Relaxed structures from a DFT study of interstitial H near the interface of SiO2 on Si(001) under 1.5% biaxial compression

They can include metastable forms and reference structures, such as a clean host or a free molecule. Learned potentials proposed many of the starting structures, and made any amorphous part.

A periodic cell (H7O69Si133, charge -1), relaxed in HSE06:
209
Lattice="10.7253 0 0 0 10.7253 0 0.5164 0.1638 30.357" pbc="T T T"
O 2.782 8.073 0.149
O 8.188 2.68 0.249
Si 4.373 4.046 0.627
Si 1.636 6.989 0.613
Si 3.894 9.187 0.626
Si 1.276 1.31 0.729
Si 7.148 1.529 0.796
Si 9.301 3.741 0.832
Si 7.345 7.27 0.799
Si 9.016 8.972 0.784
Si 2.791 5.322 1.853
Si 2.798 0.051 1.978
Si 8.213 5.448 2.005
Si 0.109 8.089 2.002
Si 5.497 8.098 1.975
Si 5.602 2.732 2.087
Si 8.189 10.688 2.144
Si 0.04 2.596 2.204
Si 4.16 6.662 3.289
Si 4.165 1.375 3.366
Si 1.479 4.039 3.353
Si 6.893 4.109 3.439
Si 9.581 6.702 3.422
Si 1.453 9.441 3.377
Si 6.739 9.43 3.455
Si 9.492 1.262 3.568
Si 2.817 2.709 4.741
Si 2.82 8.038 4.675
Si 8.161 8.055 4.742
Si 5.45 0.054 4.817
Si 8.173 2.709 4.816
Si 0.176 5.363 4.786
Si 5.481 5.398 4.766
Si 0.159 10.695 4.865
Si 4.151 4.046 6.133
Si 1.508 6.731 6.123
Si 6.831 6.731 6.144
Si 4.114 9.38 6.121
Si 1.487 1.372 6.157
Si 6.813 1.385 6.174
Si 9.548 4.026 6.159
Si 9.491 9.366 6.169
Si 0.141 2.69 7.545
Si 5.48 2.721 7.527
Si 2.827 5.393 7.516
Si 8.181 5.368 7.495
Si 0.135 8.035 7.504
Si 5.48 8.074 7.509
Si 2.8 10.729 7.51
Si 8.167 10.75 7.521
Si 4.136 1.364 8.864
Si 9.504 1.355 8.918
Si 1.488 4.044 8.89
Si 6.846 4.044 8.89
Si 4.159 6.731 8.909
Si 9.53 6.692 8.87
Si 1.449 9.395 8.883
Si 6.811 9.421 8.889
Si 5.465 0.057 10.247
Si 8.168 8.039 10.2
Si 2.83 2.705 10.256
Si 8.157 2.702 10.294
Si 5.519 5.384 10.263
Si 10.865 5.365 10.257
Si 2.795 8.077 10.271
Si 10.848 10.725 10.271
Si 1.485 1.359 11.611
Si 4.188 4.038 11.635
Si 9.529 4.044 11.648
Si 1.478 6.697 11.64
Si 6.865 6.726 11.628
Si 9.473 9.359 11.593
Si 4.125 9.462 11.626
Si 6.759 1.389 11.665
Si 5.501 8.111 12.92
Si 8.081 10.677 12.92
Si 2.805 0.069 13.047
Si 10.88 2.679 12.976
Si 2.869 5.376 12.999
Si 8.198 5.392 13.03
Si 10.785 7.997 12.967
Si 5.465 2.748 13.117
Si 9.421 1.311 14.188
Si 1.52 4.02 14.338
Si 4.233 6.792 14.319
Si 1.404 9.357 14.258
Si 6.777 9.385 14.391
Si 4.104 1.407 14.522
Si 6.884 4.094 14.462
Si 9.525 6.692 14.467
Si 10.704 10.649 15.548
Si 2.776 8.077 15.607
Si 8.316 2.702 15.681
Si 10.879 5.249 15.73
Si 5.708 5.676 15.776
Si 8.126 8.06 15.795
Si 5.486 10.756 15.806
Si 2.928 2.945 15.906
O 0.929 1.001 16.311
Si 1.73 6.487 16.948
Si 7.144 1.196 17.035
Si 4.151 4.57 16.982
Si 3.922 9.498 17.032
Si 9.247 9.629 17.053
Si 9.724 3.824 17.156
Si 0.628 2.178 17.414
O 2.186 2.709 17.391
Si 6.811 7.006 17.444
O 2.993 5.605 17.509
O 8.19 10.771 17.57
H 2.991 10.44 17.712
O 4.917 4.011 18.305
O 1.073 7.2 18.257
O 6.585 1.969 18.364
O 9.801 8.899 18.415
Si 5.249 8.394 18.569
O 10.966 1.345 18.769
Si 6.162 3.352 19.072
Si 10.489 7.593 19.088
O 7.422 4.356 19.215
H 1.536 4.562 19.189
O 9.465 6.342 19.16
H 0.805 4.533 19.321
Si 7.904 5.905 19.317
O 5.834 9.659 19.47
O 4.617 7.373 19.707
Si 10.649 1.254 20.329
O 5.64 3.055 20.558
O 10.968 7.998 20.58
O 9.064 1.124 20.704
O 7.639 6.273 20.908
Si 5.471 10.213 20.948
O 0.643 10.633 20.891
O 4.476 0.753 21
O 0.483 2.563 21.062
O 3.089 2.935 21.311
Si 4.425 7.489 21.311
Si 4.553 2.301 21.458
Si 10.768 9.279 21.527
O 2.924 7.044 21.694
O 6.837 10.674 21.659
Si 8.409 0.162 21.832
O 4.726 9.019 21.751
O 9.171 9.464 21.764
Si 1.629 3.234 21.948
O 1.38 4.846 21.926
O 5.421 6.542 22.15
Si 6.931 6.02 22.337
Si 2.253 5.964 22.679
O 6.912 4.463 22.805
O 0.772 9.058 22.942
O 5.105 2.476 22.977
O 8.654 0.783 23.303
O 1.478 2.605 23.427
O 3.427 5.149 23.433
O 7.611 6.85 23.562
Si 6.137 3.428 23.782
O 1.399 6.69 23.834
H 1.948 3.012 24.158
Si 0.661 8.072 24.202
O 9.862 7.727 24.521
O 7.163 2.499 24.6
Si 8.002 1.132 24.723
O 5.328 4.268 24.91
Si 8.447 7.112 24.916
Si 3.901 5.003 24.952
O 7.043 10.639 25.22
O 1.318 8.773 25.478
O 2.758 4.077 25.642
O 8.634 5.719 25.737
O 4.021 6.441 25.653
O 9.21 1.371 25.768
O 7.766 8.189 25.921
O 5.277 8.749 26.076
Si 6.754 9.408 26.227
H 2.861 10.568 26.337
O 0.747 2.626 26.493
Si 2.083 9.396 26.747
Si 4.413 7.551 26.752
Si 9.968 2.184 26.925
Si 2.027 3.486 26.948
O 9.159 3.552 27.241
Si 8.834 5.139 27.231
O 3.074 8.24 27.334
O 3.073 2.52 27.703
O 5.199 4.107 27.737
O 6.879 9.994 27.741
O 1.645 4.71 27.918
O 10.054 5.951 27.948
O 5.247 6.778 27.91
O 1.004 9.834 27.865
O 5.362 1.413 28.044
O 7.482 5.372 28.073
O 10.093 1.183 28.194
Si 4.53 2.758 28.346
Si 5.918 5.399 28.423
Si 6.105 0.194 28.817
Si 0.571 5.455 28.864
Si 10.808 10.638 28.909
O 1.341 6.644 29.63
O 9.741 9.609 29.565
O 5.03 10.015 29.619
H 7.592 7.19 29.723
O 7.13 0.872 29.85
O 4.41 3.033 29.935
O 10.717 4.395 29.923
O 5.715 5.278 30.032
O 0.946 0.412 30.172
H 2.338 2.463 30.158

A periodic cell (H6O69Si133), relaxed in r2SCAN:
208
Lattice="10.7253 0 0 0 10.7253 0 0.5164 0.1638 30.357" pbc="T T T"
O 2.776 8.067 0.126
O 8.188 2.676 0.217
Si 4.357 4.031 0.609
Si 1.624 6.988 0.588
Si 3.886 9.183 0.608
Si 1.277 1.303 0.709
Si 7.148 1.528 0.774
Si 9.303 3.738 0.798
Si 7.334 7.266 0.765
Si 9.006 8.964 0.763
Si 2.777 5.314 1.832
Si 2.808 0.057 1.959
Si 8.214 5.447 1.972
Si 0.107 8.094 1.983
Si 5.494 8.094 1.955
Si 5.607 2.734 2.069
Si 8.192 10.688 2.127
Si 0.038 2.595 2.181
Si 4.176 1.373 3.348
Si 1.474 4.033 3.338
Si 4.157 6.655 3.269
Si 6.9 4.112 3.418
Si 9.581 6.701 3.398
Si 1.458 9.446 3.358
Si 6.741 9.426 3.437
Si 9.498 1.263 3.554
Si 2.823 2.703 4.719
Si 2.826 8.04 4.659
Si 8.168 8.054 4.726
Si 5.458 0.053 4.803
Si 8.18 2.715 4.803
Si 0.174 5.364 4.768
Si 5.487 5.398 4.753
Si 0.172 10.701 4.856
Si 4.157 4.033 6.113
Si 1.512 6.73 6.107
Si 6.841 6.733 6.134
Si 4.126 9.381 6.111
Si 1.507 1.376 6.157
Si 6.823 1.385 6.159
Si 9.55 4.035 6.152
Si 9.504 9.366 6.152
Si 0.154 2.705 7.533
Si 5.49 2.718 7.517
Si 2.831 5.379 7.489
Si 8.193 5.382 7.502
Si 0.146 8.039 7.496
Si 5.496 8.08 7.502
Si 2.825 10.731 7.515
Si 8.181 10.75 7.504
Si 4.173 1.357 8.881
Si 9.521 1.36 8.892
Si 6.848 4.047 8.881
Si 1.488 4.061 8.895
Si 4.173 6.708 8.87
Si 9.542 6.713 8.884
Si 1.47 9.391 8.877
Si 6.838 9.424 8.887
Si 2.84 2.708 10.24
Si 2.817 8.034 10.234
Si 8.189 8.061 10.231
Si 10.857 10.73 10.25
Si 8.175 2.707 10.266
Si 5.529 5.396 10.258
Si 10.878 5.399 10.284
Si 5.519 10.777 10.275
Si 1.502 1.348 11.586
Si 4.185 4.048 11.616
Si 9.505 4.07 11.632
Si 6.876 6.731 11.641
Si 4.183 9.368 11.574
Si 9.506 9.395 11.623
Si 6.845 1.393 11.689
Si 1.496 6.736 11.682
Si 10.878 2.704 12.914
Si 2.826 10.675 12.92
Si 2.896 5.391 13.018
Si 5.546 8.097 12.986
Si 10.823 8.073 13.03
Si 8.18 10.719 13.019
Si 5.494 2.762 13.061
Si 8.188 5.408 13.061
Si 4.18 1.246 14.288
Si 9.551 1.381 14.296
Si 1.482 4.035 14.292
Si 4.245 6.778 14.385
Si 1.461 9.425 14.365
Si 6.844 9.402 14.446
Si 6.824 4.123 14.478
Si 9.521 6.752 14.473
Si 2.627 2.409 15.531
Si 0.279 0.211 15.729
Si 8.252 2.726 15.671
Si 10.906 5.338 15.712
Si 2.813 8.08 15.689
Si 5.501 10.773 15.816
Si 5.614 5.598 15.893
Si 8.249 8.165 15.882
O 1.439 1.402 16.338
O 3.572 3.053 16.698
Si 9.922 3.667 16.958
Si 1.731 6.49 17.018
Si 7.138 1.237 17.06
Si 3.961 9.531 17.085
Si 9.414 9.807 17.169
Si 4.113 4.485 17.263
Si 6.831 7.028 17.459
O 8.222 0.122 17.606
O 2.863 5.46 17.596
H 3.011 10.466 17.761
Si 0.964 2.418 18.003
H 9.375 4.244 18.189
O 6.555 2.065 18.34
O 1.061 7.191 18.322
O 9.876 8.996 18.52
O 4.926 4.174 18.62
Si 5.282 8.415 18.611
O 10.763 1.193 18.721
Si 6.203 3.379 19.207
O 9.426 6.401 19.155
Si 10.488 7.623 19.16
O 7.473 4.383 19.306
Si 7.871 5.967 19.394
O 5.888 9.641 19.547
O 4.58 7.374 19.684
Si 10.589 1.153 20.332
O 5.761 2.922 20.671
O 10.947 7.946 20.672
O 9.021 1.064 20.762
O 0.511 2.501 20.922
O 0.627 10.574 20.924
O 7.64 6.332 20.981
Si 5.481 10.155 21.039
O 4.475 0.687 21.084
O 3.133 2.893 21.273
Si 4.38 7.431 21.298
Si 4.578 2.241 21.525
Si 10.768 9.239 21.622
O 2.866 7.027 21.666
Si 1.64 3.188 21.842
O 1.388 4.799 21.765
O 4.732 8.933 21.791
O 6.825 10.609 21.791
Si 8.397 0.124 21.934
O 9.174 9.431 21.874
O 5.341 6.406 22.083
Si 6.869 5.991 22.374
Si 2.198 5.904 22.613
O 6.92 4.426 22.813
O 0.803 9.031 23.022
O 5.074 2.457 23.057
O 1.429 2.583 23.325
O 8.664 0.813 23.364
O 3.365 5.102 23.395
O 7.427 6.854 23.629
Si 6.127 3.427 23.826
O 1.29 6.576 23.76
H 1.915 2.958 24.067
Si 0.594 7.958 24.209
O 9.762 7.655 24.393
O 7.144 2.508 24.67
Si 7.979 1.133 24.783
O 5.316 4.332 24.9
Si 3.854 5.006 24.922
Si 8.371 7.086 24.923
O 7.012 10.624 25.218
O 2.745 4.041 25.612
O 3.93 6.458 25.612
O 1.192 8.529 25.575
O 8.586 5.688 25.729
O 9.176 1.335 25.845
O 7.777 8.184 25.956
O 5.266 8.726 26.043
H 2.725 10.466 26.123
Si 6.737 9.39 26.23
O 0.722 2.619 26.479
Si 4.382 7.544 26.724
Si 2.015 9.326 26.712
Si 2.012 3.472 26.929
Si 9.956 2.182 26.965
Si 8.81 5.134 27.234
O 9.142 3.549 27.266
O 3.074 8.259 27.346
O 3.049 2.502 27.694
O 5.177 4.091 27.716
O 6.869 9.974 27.741
O 0.996 9.855 27.845
O 1.643 4.72 27.882
O 10.039 5.96 27.925
O 5.224 6.757 27.866
O 5.355 1.401 28.012
O 7.464 5.367 28.084
O 10.11 1.214 28.256
Si 4.513 2.739 28.328
Si 5.892 5.387 28.403
Si 6.093 0.189 28.802
Si 0.566 5.46 28.831
Si 10.81 10.633 28.917
O 9.728 9.599 29.542
O 1.329 6.657 29.6
O 5.009 10.014 29.599
H 7.573 7.199 29.687
O 7.122 0.867 29.834
O 4.408 3.003 29.924
O 10.722 4.387 29.889
O 5.677 5.281 30.014
H 2.293 2.45 30.104
O 0.956 0.355 30.199

A periodic cell (H13O138Si266, charge +1), relaxed in HSE06:
417
Lattice="10.7253 10.7253 0 -10.7253 10.7253 0 0.5164 0.1638 30.357" pbc="T T T"
O -7.941 8.056 0.167
O 2.784 8.055 0.163
O -2.529 2.662 0.26
O -2.533 13.39 0.257
Si 1.636 6.974 0.62
Si -6.827 9.168 0.64
Si 3.89 9.172 0.64
Si -6.363 14.761 0.622
Si 4.365 14.76 0.622
Si 1.634 17.7 0.619
Si 1.277 1.276 0.734
Si 1.275 12.001 0.722
Si -1.415 3.723 0.834
Si -3.383 7.247 0.81
Si -1.715 8.958 0.792
Si -3.575 12.241 0.797
Si 7.151 12.239 0.796
Si -1.419 14.45 0.835
Si -3.387 17.972 0.803
Si -1.716 19.679 0.785
Si 2.795 5.314 1.867
Si 2.791 16.034 1.862
Si -2.51 5.426 2.014
Si -5.225 8.077 1.991
Si 0.106 8.079 2.007
Si 5.499 8.081 1.983
Si -7.921 10.758 1.991
Si 2.797 10.758 1.988
Si -2.514 16.153 2.011
Si 0.102 18.802 2.005
Si 8.192 10.672 2.148
Si -5.126 13.443 2.082
Si 5.599 13.44 2.08
Si 0.054 2.581 2.208
Si -2.532 10.676 2.154
Si 0.05 13.301 2.2
Si -6.566 6.641 3.297
Si 4.164 6.651 3.298
Si 1.485 4.024 3.359
Si -3.839 4.089 3.436
Si -1.14 6.685 3.423
Si -9.275 9.423 3.379
Si 1.453 9.429 3.384
Si -6.553 12.087 3.368
Si 4.169 12.082 3.361
Si 1.48 14.743 3.353
Si -3.837 14.819 3.439
Si -1.144 17.409 3.422
Si -3.981 9.416 3.462
Si 6.742 9.414 3.457
Si -1.222 11.977 3.573
Si 9.499 11.973 3.566
Si -7.907 8.02 4.681
Si -2.555 8.04 4.747
Si 2.825 8.03 4.686
Si -7.9 13.42 4.747
Si 2.82 13.41 4.738
Si -2.561 18.763 4.743
Si -2.553 2.692 4.815
Si 0.18 5.349 4.79
Si -5.244 5.377 4.773
Si -5.269 10.768 4.822
Si 5.452 10.765 4.817
Si -2.547 13.426 4.819
Si -5.238 16.115 4.774
Si 0.176 16.069 4.784
Si -10.566 10.677 4.867
Si 0.17 10.688 4.876
Si -3.889 6.713 6.139
Si 1.514 6.718 6.126
Si -6.605 9.364 6.116
Si 4.123 9.372 6.13
Si 4.15 14.739 6.129
Si -6.564 14.759 6.135
Si 1.507 17.431 6.124
Si -1.178 4.013 6.155
Si -1.22 9.354 6.169
Si -9.233 12.078 6.152
Si -3.901 12.098 6.174
Si 1.503 12.085 6.174
Si 6.814 12.092 6.173
Si -1.174 14.743 6.167
Si -3.887 17.446 6.153
Si -1.233 20.072 6.169
Si 0.143 2.673 7.534
Si -2.541 5.355 7.5
Si 2.838 5.384 7.518
Si 0.149 8.028 7.511
Si -5.24 8.056 7.503
Si 5.491 8.069 7.522
Si -7.919 10.711 7.508
Si -2.541 10.739 7.519
Si 2.821 10.719 7.536
Si 8.164 10.728 7.521
Si -5.23 13.438 7.529
Si 5.478 13.421 7.531
Si -2.534 16.09 7.514
Si 2.822 16.079 7.509
Si 0.133 18.737 7.505
Si 0.153 13.413 7.555
Si 1.491 4.029 8.872
Si -1.191 6.688 8.866
Si 4.169 6.724 8.911
Si -3.897 9.403 8.871
Si 1.466 9.382 8.897
Si 6.82 9.411 8.913
Si -6.574 12.072 8.851
Si -1.202 12.07 8.914
Si 4.163 12.068 8.902
Si 9.503 12.064 8.898
Si -3.869 14.76 8.9
Si 1.487 14.763 8.921
Si 6.837 14.753 8.882
Si -1.189 17.413 8.899
Si 4.165 17.411 8.876
Si 1.455 20.094 8.87
Si 0.151 5.357 10.239
Si -2.55 8.032 10.206
Si -5.236 10.766 10.225
Si -7.886 13.416 10.233
Si 2.793 18.735 10.226
Si -2.546 18.764 10.24
Si 0.12 21.43 10.246
Si 2.818 8.067 10.289
Si 0.139 10.719 10.279
Si 5.496 10.763 10.308
Si -2.54 13.421 10.293
Si 2.835 13.41 10.277
Si 8.148 13.406 10.272
Si -5.194 16.11 10.27
Si 0.142 16.095 10.305
Si 5.515 16.091 10.265
Si -6.563 9.364 11.523
Si -1.225 4.049 11.592
Si -3.861 6.712 11.618
Si 1.486 6.677 11.632
Si -1.241 9.36 11.593
Si 9.497 9.373 11.624
Si -9.235 12.058 11.562
Si -3.93 12.096 11.641
Si 1.504 12.057 11.636
Si -6.536 14.751 11.615
Si 4.184 14.752 11.647
Si 4.147 9.431 11.674
Si 6.813 12.11 11.714
Si -1.195 14.759 11.682
Si -3.855 17.443 11.655
Si 1.489 17.435 11.687
Si 0.136 2.684 12.883
Si 0.073 7.984 12.949
Si -5.22 8.087 12.925
Si -7.902 10.669 12.885
Si -2.63 10.672 12.939
Si -2.533 5.377 13.017
Si 2.895 5.375 12.999
Si 5.529 8.088 12.992
Si 8.159 10.694 13.011
Si 0.177 13.392 12.995
Si 2.876 16.088 13.036
Si 0.083 18.77 13.029
Si 2.812 10.758 13.088
Si -5.231 13.464 13.066
Si 5.468 13.464 13.126
Si -2.537 16.109 13.069
Si 1.466 4.017 14.248
Si -1.262 12.013 14.207
Si 1.413 9.295 14.284
Si -6.551 11.939 14.275
Si 9.539 12.087 14.266
Si 4.237 17.51 14.342
Si 1.481 20.127 14.317
Si -1.237 6.721 14.431
Si 4.236 6.756 14.379
Si -3.943 9.369 14.392
Si 6.826 9.388 14.442
Si 1.551 14.706 14.382
Si 4.136 12.107 14.534
Si -3.885 14.818 14.489
Si 6.85 14.852 14.458
Si -1.201 17.438 14.48
Si -8.093 13.145 15.491
Si -0.006 10.596 15.564
Si 0.237 0.13 15.661
Si 0.202 5.352 15.67
Si 2.802 8.058 15.678
Si -2.473 13.367 15.656
Si 8.222 13.394 15.669
Si 0.219 16.049 15.727
Si 2.806 18.795 15.667
Si -5.022 5.695 15.821
Si -2.603 8.07 15.821
Si -5.252 10.731 15.8
Si 5.506 10.741 15.849
Si 5.612 5.58 15.884
Si 8.218 8.118 15.854
Si 2.996 13.634 15.936
O 1.058 11.609 16.286
O 1.379 1.419 16.369
O -7.22 13.786 16.701
Si -0.88 3.749 16.916
Si -0.786 14.347 16.927
Si 1.736 6.485 17.016
Si -3.623 11.91 17.048
Si 4.173 15.278 17.027
Si 1.77 17.211 17.031
Si -6.791 9.508 17.076
Si 3.943 9.502 17.087
Si -1.491 9.643 17.089
Si 9.404 9.721 17.124
Si 7.151 11.89 17.099
Si 4.104 4.481 17.254
Si 0.793 12.722 17.434
O 2.31 13.308 17.448
Si -3.928 7.037 17.477
Si 6.82 7.013 17.457
O 2.841 5.432 17.606
O -2.571 10.774 17.592
O 8.268 10.795 17.59
O 2.987 16.272 17.571
Si 0.695 2.287 17.737
H -7.745 10.454 17.723
H 3.011 10.441 17.764
H -1.327 4.249 18.215
O 1.029 7.161 18.305
O -4.195 12.763 18.312
O 4.943 14.698 18.33
H -1.224 14.752 18.269
H 1.843 2.884 18.422
O -0.934 8.912 18.442
O 6.659 12.703 18.417
O 1.101 17.866 18.355
O -0.807 19.659 18.455
Si -5.471 8.422 18.623
Si 5.28 8.408 18.612
O -5.807 14.862 18.597
O 0.02 1.17 18.702
O 0.241 11.954 18.744
Si -0.264 7.61 19.141
Si 6.197 14.083 19.117
O -1.284 17.087 19.129
Si -0.217 18.307 19.15
O -3.283 4.396 19.196
O -1.3 6.364 19.188
Si -4.51 14.089 19.171
O -3.234 15.087 19.202
Si -2.869 5.961 19.387
Si -2.842 16.664 19.366
O -4.869 9.681 19.501
O 5.883 9.668 19.495
O -6.112 7.399 19.741
O 4.642 7.378 19.726
Si -0.095 1.192 20.333
Si -0.029 11.975 20.335
O 0.231 8.029 20.614
O 5.702 13.792 20.603
O -1.606 11.89 20.732
O -4.915 13.671 20.654
O 0.201 18.685 20.657
O 0.622 2.547 20.798
O 9.082 11.89 20.809
O -10.083 10.591 20.882
O 0.693 10.658 20.945
O 0.572 13.353 20.875
O -3.091 16.993 20.948
O -3.112 6.282 20.97
Si -5.209 10.216 20.998
Si 5.487 10.232 20.971
O 4.497 11.5 20.977
O -6.238 11.455 21.053
O 3.188 2.959 21.23
Si 4.429 7.503 21.336
O 3.137 13.698 21.288
Si -6.293 7.497 21.356
Si -6.109 13.003 21.505
Si 4.581 13.038 21.476
Si 0.073 9.308 21.586
Si 0.029 19.991 21.586
O 1.434 4.845 21.741
O 2.922 7.071 21.689
O -3.843 10.722 21.66
O 6.84 10.7 21.694
O 2.913 17.856 21.734
Si 1.692 3.238 21.791
O -5.903 9.002 21.805
O 4.732 9.036 21.755
O -1.518 9.521 21.815
O 9.163 9.484 21.802
Si 1.655 14.026 21.849
O 1.418 15.637 21.769
Si -2.278 10.945 21.875
Si 8.404 10.906 21.918
O -5.348 6.476 22.158
O 5.416 6.55 22.174
Si -3.833 5.998 22.401
Si -3.805 16.745 22.391
Si 2.23 5.946 22.615
Si 2.22 16.723 22.649
O -3.812 4.438 22.843
O -3.831 15.188 22.842
O 0.809 9.057 22.986
O -5.638 13.201 23.038
O 5.106 13.184 23
O 0.766 19.81 22.993
O 1.434 2.586 23.241
O -2.073 11.59 23.332
O 1.392 13.409 23.313
O 3.379 5.132 23.403
O 8.639 11.52 23.379
O 3.359 15.884 23.424
O -3.198 6.848 23.621
O -3.118 17.583 23.592
O 1.298 6.615 23.737
Si 6.116 14.145 23.827
Si -4.608 14.167 23.84
O 1.299 17.391 23.783
H 1.843 2.958 24.026
H 1.837 13.773 24.082
Si 0.629 8.008 24.196
Si 0.638 18.788 24.234
O -0.917 7.715 24.448
O -0.895 18.498 24.555
O -3.592 13.241 24.669
O 7.122 13.218 24.669
Si -2.743 11.874 24.766
Si 7.96 11.85 24.799
Si 3.838 5.008 24.937
Si -2.303 7.109 24.944
O -5.439 15.035 24.921
O 5.279 15.015 24.902
Si 3.844 15.738 24.946
Si -2.289 17.84 24.958
O -3.691 10.63 25.209
O 7 10.618 25.242
O 1.281 8.606 25.52
O 1.343 19.431 25.507
O 2.707 4.057 25.603
O 3.929 6.45 25.636
O 2.712 14.795 25.621
O 3.961 17.176 25.649
O -2.086 5.718 25.756
O -1.541 12.084 25.817
O 9.16 12.072 25.849
O -2.08 16.438 25.75
O -2.942 8.199 25.953
O 7.734 8.17 25.96
O -5.443 8.726 26.055
O 5.243 8.724 26.07
Si -3.979 9.405 26.231
H 2.774 10.506 26.244
Si 6.713 9.385 26.251
H -7.889 10.565 26.318
O 0.724 2.597 26.475
O 0.73 13.331 26.492
Si -6.32 7.546 26.75
Si 2.037 9.341 26.74
Si 4.372 7.533 26.751
Si -8.639 9.388 26.764
Si 2.002 3.468 26.927
Si 2.008 14.198 26.942
Si -0.767 2.176 26.969
Si -0.766 12.903 26.96
O -1.558 3.555 27.272
Si -1.891 5.14 27.256
O -1.567 14.276 27.27
Si -1.894 15.861 27.252
O 3.061 8.239 27.369
O -7.628 8.261 27.367
O -3.864 9.997 27.739
O -7.667 13.24 27.681
O 3.068 13.24 27.685
O -5.526 14.805 27.735
O 5.201 14.817 27.733
O 0.966 9.817 27.848
O 6.845 9.969 27.76
O 1.62 4.695 27.896
O 5.218 6.742 27.884
O -5.481 6.759 27.891
O 1.629 15.422 27.913
O 0.999 20.556 27.87
O -0.678 5.96 27.973
O -0.68 16.678 27.971
O -3.248 5.366 28.087
O -5.392 12.121 28.063
O 5.35 12.128 28.053
O -3.256 16.097 28.075
O -0.63 11.91 28.233
O 10.114 11.917 28.246
Si -6.219 13.471 28.347
Si 4.518 13.475 28.343
Si -4.821 16.105 28.415
Si 5.911 16.111 28.421
Si -4.632 10.911 28.828
Si 6.088 10.912 28.831
Si 0.572 5.443 28.866
Si 0.071 10.616 28.918
Si 10.807 10.618 28.931
Si 0.57 16.172 28.87
O 1.36 6.62 29.635
O -1.001 9.592 29.573
O 9.73 9.587 29.565
O -5.691 9.996 29.638
O 5.015 10.018 29.643
O 1.353 17.355 29.633
H -3.142 7.169 29.736
H -3.145 17.89 29.729
O -0.001 4.382 29.929
O -3.599 11.589 29.854
O 7.128 11.587 29.852
O -6.356 13.761 29.934
O 4.384 13.757 29.931
O -0.004 15.113 29.934
O -5.026 15.993 30.027
O 5.699 15.997 30.031
H 2.321 2.408 30.132
H 2.33 13.145 30.138
O -9.788 11.078 30.217
O 0.95 11.084 30.185
